Relaxed structures from a DFT study of F at the coherent interface of Ir(111) with Ru(0001)

They can include metastable forms and reference structures, such as a clean host or a free molecule. Learned potentials proposed many of the starting structures, and made any amorphous part.

A slab (FIr72Ru48), relaxed in r2SCAN with the first 24 atoms held:
121
Lattice="8.1561 4.7089 0 -8.1561 4.7089 0 0 0 32.53" pbc="T T F"
Ru -1.365 2.354 12.793
Ru 1.354 2.354 12.793
Ru 4.073 2.354 12.793
Ru -5.443 4.709 12.793
Ru -2.724 4.709 12.793
Ru -0.005 4.709 12.793
Ru 2.713 4.709 12.793
Ru 5.432 4.709 12.793
Ru 8.151 4.709 12.793
Ru -1.365 7.063 12.793
Ru 1.354 7.063 12.793
Ru 4.073 7.063 12.793
Ir -0.005 1.57 14.965
Ir 2.713 1.569 14.965
Ir -4.083 3.924 14.965
Ir -1.365 3.924 14.965
Ir 1.354 3.924 14.965
Ir 4.073 3.924 14.965
Ir 6.791 3.924 14.965
Ir -2.724 6.278 14.965
Ir -0.005 6.278 14.965
Ir 2.713 6.278 14.965
Ir 5.432 6.278 14.965
Ir 1.354 8.633 14.965
Ru -0.007 1.568 6.504
Ru 2.712 1.568 6.504
Ru -4.085 3.923 6.504
Ru -1.366 3.923 6.504
Ru 1.353 3.923 6.504
Ru 4.072 3.923 6.504
Ru 6.79 3.923 6.504
Ru -2.725 6.277 6.504
Ru -0.006 6.277 6.504
Ru 2.712 6.277 6.504
Ru 5.431 6.277 6.504
Ru 1.353 8.632 6.504
Ru -1.365 2.354 8.545
Ru 1.353 2.354 8.545
Ru 4.072 2.354 8.545
Ru -5.443 4.708 8.545
Ru -2.725 4.708 8.544
Ru -0.006 4.708 8.545
Ru 2.713 4.708 8.545
Ru 5.431 4.708 8.545
Ru 8.15 4.708 8.545
Ru -1.365 7.063 8.545
Ru 1.353 7.063 8.545
Ru 4.072 7.063 8.545
Ru -0.008 1.568 10.676
Ru 2.711 1.568 10.675
Ru -4.086 3.922 10.675
Ru -1.367 3.922 10.675
Ru 1.351 3.922 10.675
Ru 4.07 3.922 10.675
Ru 6.789 3.922 10.676
Ru -2.727 6.277 10.675
Ru -0.008 6.277 10.675
Ru 2.711 6.277 10.675
Ru 5.429 6.277 10.675
Ru 1.351 8.631 10.676
Ir 1.355 0.785 17.211
Ir -2.722 3.139 17.214
Ir -0.003 3.142 17.215
Ir 2.715 3.139 17.214
Ir 5.432 3.139 17.215
Ir -4.082 5.494 17.214
Ir -1.363 5.495 17.214
Ir 1.356 5.495 17.214
Ir 4.075 5.494 17.214
Ir 6.794 5.494 17.211
Ir -0.004 7.849 17.211
Ir 2.717 7.848 17.215
Ir -0.002 0.001 19.434
Ir -4.081 2.356 19.43
Ir -1.36 2.353 19.431
Ir 1.356 2.354 19.431
Ir 4.077 2.356 19.43
Ir -5.442 4.71 19.431
Ir -2.721 4.71 19.429
Ir -0.002 4.709 19.43
Ir 2.717 4.71 19.429
Ir 5.438 4.71 19.431
Ir -1.36 7.067 19.431
Ir 1.356 7.067 19.431
Ir -2.723 1.571 21.651
Ir -0.003 1.569 21.661
Ir 2.718 1.571 21.652
Ir -4.079 3.926 21.659
Ir -1.362 3.925 21.659
Ir 1.358 3.925 21.659
Ir 4.075 3.925 21.659
Ir 6.795 3.925 21.661
Ir -2.721 6.279 21.659
Ir -0.002 6.277 21.651
Ir 2.717 6.279 21.659
Ir 1.356 8.634 21.661
Ir -1.347 0.779 23.893
Ir 1.345 0.778 23.892
Ir -5.442 3.143 23.86
Ir -2.721 3.136 23.857
Ir -0.001 3.136 23.86
Ir 2.718 3.136 23.856
Ir 5.44 3.143 23.86
Ir -4.082 5.498 23.856
Ir -1.356 5.496 23.856
Ir 1.354 5.496 23.857
Ir 4.08 5.498 23.856
Ir -0.001 7.865 23.893
Ir -4.077 2.354 26.033
Ir -1.372 2.382 26.026
Ir 1.369 2.381 26.026
Ir 4.074 2.354 26.033
Ir -5.411 4.706 26.026
Ir -2.72 4.71 26.032
Ir -0.001 4.712 26.033
Ir 2.717 4.71 26.032
Ir 5.409 4.705 26.026
Ir -1.378 7.043 26.026
Ir 1.375 7.042 26.026
Ir -0.001 0.001 26.099
F 0.006 0.007 28.042

A slab (FIr71Ru48), relaxed in r2SCAN with the first 24 atoms held:
120
Lattice="8.1561 4.7089 0 -8.1561 4.7089 0 0 0 32.53" pbc="T T F"
Ru -1.365 2.354 12.793
Ru 1.354 2.354 12.793
Ru 4.073 2.354 12.793
Ru -5.443 4.709 12.793
Ru -2.724 4.709 12.793
Ru -0.005 4.709 12.793
Ru 2.713 4.709 12.793
Ru 5.432 4.709 12.793
Ru 8.151 4.709 12.793
Ru -1.365 7.063 12.793
Ru 1.354 7.063 12.793
Ru 4.073 7.063 12.793
Ir -0.005 1.57 14.965
Ir 2.713 1.569 14.965
Ir -4.083 3.924 14.965
Ir -1.365 3.924 14.965
Ir 1.354 3.924 14.965
Ir 4.073 3.924 14.965
Ir 6.791 3.924 14.965
Ir -2.724 6.278 14.965
Ir -0.005 6.278 14.965
Ir 2.713 6.278 14.965
Ir 5.432 6.278 14.965
Ir 1.354 8.633 14.965
Ru -0.007 1.569 6.505
Ru 2.713 1.569 6.504
Ru -4.085 3.923 6.504
Ru -1.366 3.923 6.504
Ru 1.353 3.923 6.504
Ru 4.071 3.923 6.504
Ru 6.79 3.923 6.504
Ru -2.725 6.277 6.505
Ru -0.006 6.278 6.504
Ru 2.712 6.277 6.505
Ru 5.431 6.277 6.504
Ru 1.353 8.632 6.505
Ru -1.365 2.354 8.546
Ru 1.353 2.354 8.545
Ru 4.072 2.354 8.545
Ru -5.443 4.708 8.546
Ru -2.725 4.708 8.545
Ru -0.006 4.708 8.545
Ru 2.713 4.708 8.546
Ru 5.432 4.708 8.545
Ru 8.15 4.708 8.545
Ru -1.365 7.063 8.546
Ru 1.353 7.063 8.545
Ru 4.072 7.063 8.545
Ru -0.007 1.568 10.676
Ru 2.711 1.568 10.676
Ru -4.086 3.922 10.675
Ru -1.367 3.923 10.676
Ru 1.352 3.922 10.676
Ru 4.071 3.922 10.675
Ru 6.789 3.922 10.676
Ru -2.726 6.276 10.675
Ru -0.008 6.277 10.675
Ru 2.711 6.277 10.675
Ru 5.429 6.276 10.676
Ru 1.352 8.632 10.676
Ir 1.357 0.785 17.213
Ir -5.441 3.141 17.215
Ir -2.723 3.14 17.209
Ir -0.005 3.142 17.214
Ir 2.716 3.14 17.214
Ir 5.433 3.14 17.21
Ir -4.082 5.494 17.215
Ir -1.363 5.498 17.215
Ir 1.356 5.495 17.21
Ir 4.072 5.493 17.216
Ir 6.79 5.495 17.213
Ir -0.003 7.85 17.214
Ir 0 0.004 19.427
Ir -4.077 2.355 19.427
Ir -1.36 2.356 19.434
Ir 1.357 2.354 19.426
Ir 4.074 2.354 19.427
Ir -5.436 4.708 19.445
Ir -2.718 4.709 19.427
Ir -0.002 4.705 19.423
Ir 2.71 4.706 19.437
Ir 5.44 4.713 19.423
Ir -1.361 7.073 19.438
Ir 1.357 7.068 19.427
Ir 4.089 3.931 21.642
Ir 0.001 6.267 21.64
Ir -2.716 1.572 21.66
Ir -0.007 1.575 21.651
Ir 2.716 1.581 21.664
Ir -4.079 3.925 21.652
Ir -1.36 3.922 21.661
Ir 1.365 3.927 21.653
Ir -2.723 6.277 21.657
Ir 2.718 6.285 21.657
Ir -1.359 8.628 21.653
Ir 1.348 8.632 21.666
Ir 5.438 3.14 23.838
Ir -5.443 3.156 23.847
Ir -4.095 5.493 23.847
Ir 1.357 5.496 23.838
Ir -1.361 0.822 23.899
Ir 1.334 0.801 23.855
Ir -2.692 3.125 23.903
Ir -0.031 3.125 23.9
Ir 2.686 3.142 23.892
Ir -1.361 5.478 23.859
Ir 4.091 5.505 23.858
Ir -0.018 7.876 23.894
Ir 1.389 2.391 26.034
Ir -5.396 4.687 26.018
Ir -2.725 4.738 26
Ir 2.707 4.729 26.027
Ir 5.398 4.683 25.994
Ir 0.004 4.758 25.994
Ir -4.073 7.061 26.029
Ir -1.383 7.067 26.029
Ir 1.368 7.064 26.029
Ir 4.05 7.057 26
Ir -0.017 9.38 26.035
F 0.162 1.476 27.509

A slab (FIr71Ru48), relaxed in r2SCAN with the first 24 atoms held:
120
Lattice="8.1561 4.7089 0 -8.1561 4.7089 0 0 0 32.53" pbc="T T F"
Ru -1.365 2.354 12.793
Ru 1.354 2.354 12.793
Ru 4.073 2.354 12.793
Ru -5.443 4.709 12.793
Ru -2.724 4.709 12.793
Ru -0.005 4.709 12.793
Ru 2.713 4.709 12.793
Ru 5.432 4.709 12.793
Ru 8.151 4.709 12.793
Ru -1.365 7.063 12.793
Ru 1.354 7.063 12.793
Ru 4.073 7.063 12.793
Ir -0.005 1.57 14.965
Ir 2.713 1.569 14.965
Ir -4.083 3.924 14.965
Ir -1.365 3.924 14.965
Ir 1.354 3.924 14.965
Ir 4.073 3.924 14.965
Ir 6.791 3.924 14.965
Ir -2.724 6.278 14.965
Ir -0.005 6.278 14.965
Ir 2.713 6.278 14.965
Ir 5.432 6.278 14.965
Ir 1.354 8.633 14.965
F -1.367 2.352 4.875
Ru -2.719 1.572 6.493
Ru -0.015 1.574 6.494
Ru 2.725 1.577 6.505
Ru -4.124 3.945 6.51
Ru -1.365 3.913 6.494
Ru 1.39 3.945 6.51
Ru 4.071 3.906 6.505
Ru -2.74 6.286 6.505
Ru 0.007 6.284 6.505
Ru 2.698 6.285 6.505
Ru -1.366 8.586 6.51
Ru 1.353 8.615 6.505
Ru 0 0.002 8.536
Ru 1.354 2.347 8.537
Ru 4.071 2.353 8.547
Ru -5.442 4.707 8.545
Ru -2.719 4.712 8.536
Ru -0.011 4.712 8.537
Ru 2.711 4.707 8.545
Ru 5.425 4.711 8.536
Ru -1.365 7.065 8.545
Ru 1.353 7.062 8.547
Ru 4.071 7.055 8.536
Ru -1.366 2.353 8.573
Ru -0.007 1.567 10.675
Ru 2.705 1.569 10.675
Ru -4.085 3.922 10.678
Ru -1.367 3.924 10.675
Ru 1.35 3.922 10.678
Ru 4.074 3.926 10.675
Ru 6.789 3.923 10.678
Ru -2.725 6.272 10.675
Ru -0.01 6.272 10.675
Ru 2.716 6.278 10.675
Ru 5.427 6.275 10.675
Ru 1.348 8.635 10.675
Ir -1.363 0.787 17.21
Ir 1.357 0.784 17.215
Ir -2.721 3.139 17.21
Ir -0.005 3.139 17.211
Ir 2.715 3.139 17.215
Ir 5.433 3.141 17.215
Ir -4.081 5.494 17.215
Ir -1.363 5.497 17.215
Ir 1.355 5.494 17.216
Ir 4.072 5.493 17.215
Ir 2.715 7.848 17.215
Ir -0.003 7.85 17.215
Ir -0.002 0.003 19.427
Ir -4.079 2.356 19.427
Ir -1.361 2.356 19.436
Ir 1.355 2.356 19.427
Ir 4.076 2.356 19.425
Ir -5.435 4.707 19.44
Ir -2.719 4.71 19.427
Ir -0.003 4.709 19.427
Ir 2.711 4.708 19.44
Ir 5.436 4.712 19.427
Ir -1.362 7.071 19.44
Ir 1.357 7.065 19.425
Ir -2.717 1.573 21.655
Ir -0.006 1.573 21.656
Ir 2.714 1.576 21.659
Ir -4.082 3.926 21.651
Ir -1.362 3.922 21.656
Ir 1.358 3.926 21.652
Ir 4.082 3.925 21.66
Ir 6.794 3.924 21.651
Ir -2.724 6.276 21.659
Ir 0.001 6.276 21.659
Ir 2.719 6.285 21.66
Ir 1.352 8.634 21.659
Ir -1.361 0.822 23.9
Ir 1.336 0.799 23.866
Ir -2.69 3.124 23.9
Ir -0.031 3.124 23.9
Ir -5.438 3.155 23.853
Ir 2.716 3.152 23.852
Ir -4.091 5.489 23.852
Ir -1.361 5.471 23.866
Ir 1.367 5.489 23.852
Ir 4.098 5.508 23.866
Ir -2.708 7.844 23.853
Ir -0.013 7.844 23.852
Ir 1.376 2.362 26.004
Ir 4.077 2.358 26.033
Ir -5.441 4.712 26.032
Ir -2.733 4.723 26.004
Ir 0.013 4.724 26.004
Ir 2.719 4.712 26.03
Ir 5.432 4.692 26.004
Ir -1.361 7.064 26.032
Ir 1.359 7.065 26.033
Ir 4.058 7.072 26.004
Ir 0.002 9.403 26.004

A slab (FIr72Ru48), relaxed in r2SCAN with the first 24 atoms held:
121
Lattice="8.1561 4.7089 0 -8.1561 4.7089 0 0 0 32.53" pbc="T T F"
Ru -1.365 2.354 12.793
Ru 1.354 2.354 12.793
Ru 4.073 2.354 12.793
Ru -5.443 4.709 12.793
Ru -2.724 4.709 12.793
Ru -0.005 4.709 12.793
Ru 2.713 4.709 12.793
Ru 5.432 4.709 12.793
Ru 8.151 4.709 12.793
Ru -1.365 7.063 12.793
Ru 1.354 7.063 12.793
Ru 4.073 7.063 12.793
Ir -0.005 1.57 14.965
Ir 2.713 1.569 14.965
Ir -4.083 3.924 14.965
Ir -1.365 3.924 14.965
Ir 1.354 3.924 14.965
Ir 4.073 3.924 14.965
Ir 6.791 3.924 14.965
Ir -2.724 6.278 14.965
Ir -0.005 6.278 14.965
Ir 2.713 6.278 14.965
Ir 5.432 6.278 14.965
Ir 1.354 8.633 14.965
Ru -0.006 1.568 6.505
Ru 2.712 1.569 6.505
Ru -4.084 3.923 6.505
Ru -1.366 3.923 6.505
Ru 1.353 3.923 6.505
Ru 4.071 3.923 6.505
Ru 6.79 3.923 6.505
Ru -2.725 6.277 6.505
Ru -0.006 6.277 6.505
Ru 2.712 6.277 6.505
Ru 5.431 6.277 6.504
Ru 1.353 8.631 6.505
Ru -1.365 2.354 8.546
Ru 1.354 2.353 8.545
Ru 4.072 2.354 8.546
Ru -5.443 4.708 8.546
Ru -2.725 4.708 8.545
Ru -0.006 4.708 8.546
Ru 2.713 4.708 8.545
Ru 5.431 4.708 8.546
Ru 8.15 4.708 8.545
Ru -1.365 7.062 8.545
Ru 1.354 7.062 8.546
Ru 4.072 7.062 8.545
Ru -0.008 1.568 10.676
Ru 2.711 1.568 10.676
Ru -4.086 3.922 10.675
Ru -1.367 3.922 10.676
Ru 1.352 3.922 10.676
Ru 4.07 3.922 10.676
Ru 6.789 3.922 10.676
Ru -2.727 6.277 10.676
Ru -0.008 6.277 10.676
Ru 2.711 6.277 10.676
Ru 5.43 6.277 10.676
Ru 1.352 8.631 10.676
Ir 1.355 0.786 17.21
Ir -5.44 3.14 17.215
Ir -2.723 3.14 17.214
Ir -0.003 3.142 17.216
Ir 2.716 3.139 17.214
Ir 5.433 3.139 17.211
Ir -4.081 5.493 17.216
Ir -1.362 5.494 17.214
Ir 1.356 5.495 17.211
Ir 4.075 5.494 17.214
Ir 6.791 5.493 17.216
Ir -0.003 7.848 17.214
Ir 0 0 19.431
Ir -4.079 2.355 19.432
Ir -1.36 2.354 19.429
Ir 1.359 2.354 19.431
Ir 4.075 2.353 19.431
Ir -5.443 4.711 19.43
Ir -2.72 4.708 19.432
Ir -0.001 4.706 19.428
Ir 2.715 4.708 19.429
Ir 5.439 4.71 19.428
Ir -1.36 7.066 19.43
Ir 1.358 7.066 19.431
Ir -0.003 6.275 21.649
Ir -0.004 1.57 21.651
Ir 2.72 1.573 21.66
Ir -4.074 3.921 21.663
Ir -1.36 3.927 21.656
Ir 1.363 3.925 21.661
Ir 4.079 3.927 21.65
Ir -2.719 6.281 21.658
Ir 2.716 6.276 21.658
Ir 5.434 6.275 21.657
Ir -1.36 8.628 21.661
Ir 1.355 8.628 21.66
Ir 1.357 0.786 23.841
Ir -2.716 3.138 23.863
Ir 0.003 3.139 23.863
Ir 2.693 3.127 23.914
Ir 5.432 3.145 23.856
Ir -4.08 5.5 23.855
Ir -1.359 5.499 23.858
Ir 1.351 5.495 23.857
Ir 4.073 5.491 23.858
Ir 6.798 5.492 23.865
Ir 2.712 7.846 23.854
Ir -0.002 7.877 23.916
Ir -1.416 2.386 26.005
Ir -5.4 4.687 26.01
Ir -2.717 4.719 26.035
Ir -0.004 4.725 26.031
Ir 2.716 4.722 26.039
Ir 5.421 4.702 26.031
Ir -4.065 7.063 26.037
Ir -1.374 7.059 26.039
Ir 1.368 7.05 26.038
Ir 4.069 7.056 26.035
Ir 1.381 2.341 26.059
Ir -8.136 4.698 26.06
F 0.509 1.269 27.763

A slab (FIr72Ru48), relaxed in r2SCAN with the first 24 atoms held:
121
Lattice="8.1561 4.7089 0 -8.1561 4.7089 0 0 0 32.53" pbc="T T F"
Ru -1.365 2.354 12.793
Ru 1.354 2.354 12.793
Ru 4.073 2.354 12.793
Ru -5.443 4.709 12.793
Ru -2.724 4.709 12.793
Ru -0.005 4.709 12.793
Ru 2.713 4.709 12.793
Ru 5.432 4.709 12.793
Ru 8.151 4.709 12.793
Ru -1.365 7.063 12.793
Ru 1.354 7.063 12.793
Ru 4.073 7.063 12.793
Ir -0.005 1.57 14.965
Ir 2.713 1.569 14.965
Ir -4.083 3.924 14.965
Ir -1.365 3.924 14.965
Ir 1.354 3.924 14.965
Ir 4.073 3.924 14.965
Ir 6.791 3.924 14.965
Ir -2.724 6.278 14.965
Ir -0.005 6.278 14.965
Ir 2.713 6.278 14.965
Ir 5.432 6.278 14.965
Ir 1.354 8.633 14.965
F -4.098 3.918 4.547
Ru -0.005 1.569 6.505
Ru 2.685 1.589 6.511
Ru -4.085 3.923 6.484
Ru -1.335 3.936 6.511
Ru 1.352 3.924 6.501
Ru 4.073 3.924 6.505
Ru 6.79 3.923 6.501
Ru 2.708 6.244 6.511
Ru 5.435 6.244 6.511
Ru -2.698 6.298 6.511
Ru -0.008 6.277 6.505
Ru 1.322 8.646 6.511
Ru -4.084 2.36 8.54
Ru -1.362 2.353 8.549
Ru 1.355 2.355 8.542
Ru 4.073 2.357 8.549
Ru -5.438 4.705 8.54
Ru -2.729 4.706 8.54
Ru -0.006 4.707 8.542
Ru 2.712 4.71 8.541
Ru 5.433 4.709 8.542
Ru 8.151 4.707 8.541
Ru -1.366 7.063 8.542
Ru 1.351 7.061 8.549
Ru -0.008 1.568 10.678
Ru -4.086 3.923 10.676
Ru -1.371 3.924 10.673
Ru 1.352 3.923 10.68
Ru 4.07 3.922 10.678
Ru 6.789 3.922 10.68
Ru -5.445 6.273 10.672
Ru -2.727 6.273 10.673
Ru -0.007 6.277 10.678
Ru 2.714 6.279 10.673
Ru 5.426 6.279 10.672
Ru 1.355 8.633 10.673
Ir 1.356 0.785 17.215
Ir -2.723 3.14 17.214
Ir -0.003 3.14 17.215
Ir 2.715 3.14 17.215
Ir 5.434 3.14 17.214
Ir -4.082 5.494 17.214
Ir -1.363 5.495 17.214
Ir 1.355 5.494 17.215
Ir 4.074 5.495 17.215
Ir 6.793 5.494 17.215
Ir -0.004 7.849 17.214
Ir 2.715 7.849 17.214
Ir -0.002 0.002 19.431
Ir -4.08 2.356 19.431
Ir -1.362 2.356 19.431
Ir 1.357 2.356 19.431
Ir 4.076 2.356 19.431
Ir -5.439 4.711 19.431
Ir -2.721 4.71 19.431
Ir -0.002 4.71 19.431
Ir 2.716 4.711 19.431
Ir 5.435 4.711 19.431
Ir -1.362 7.065 19.431
Ir 1.357 7.065 19.431
Ir -2.721 1.571 21.658
Ir -0.003 1.571 21.658
Ir 2.716 1.571 21.658
Ir -6.8 3.926 21.658
Ir -4.081 3.925 21.658
Ir -1.362 3.926 21.658
Ir 1.357 3.925 21.658
Ir 4.075 3.926 21.658
Ir 6.794 3.926 21.658
Ir -2.721 6.28 21.658
Ir -0.003 6.28 21.658
Ir 2.716 6.28 21.658
Ir -1.362 0.787 23.866
Ir 1.357 0.787 23.866
Ir -5.439 3.141 23.866
Ir -2.721 3.141 23.866
Ir -0.002 3.141 23.866
Ir 2.717 3.141 23.866
Ir 5.435 3.141 23.866
Ir -4.08 5.495 23.866
Ir -1.362 5.495 23.866
Ir 1.357 5.496 23.866
Ir 4.076 5.496 23.866
Ir -0.002 7.85 23.866
Ir -0.002 0.002 26.036
Ir -4.08 2.356 26.036
Ir -1.361 2.356 26.036
Ir 1.357 2.356 26.036
Ir 4.076 2.356 26.036
Ir -5.44 4.711 26.036
Ir -2.72 4.711 26.036
Ir -0.002 4.711 26.036
Ir 2.717 4.711 26.036
Ir 5.435 4.711 26.036
Ir -1.361 7.065 26.036
Ir 1.357 7.065 26.036
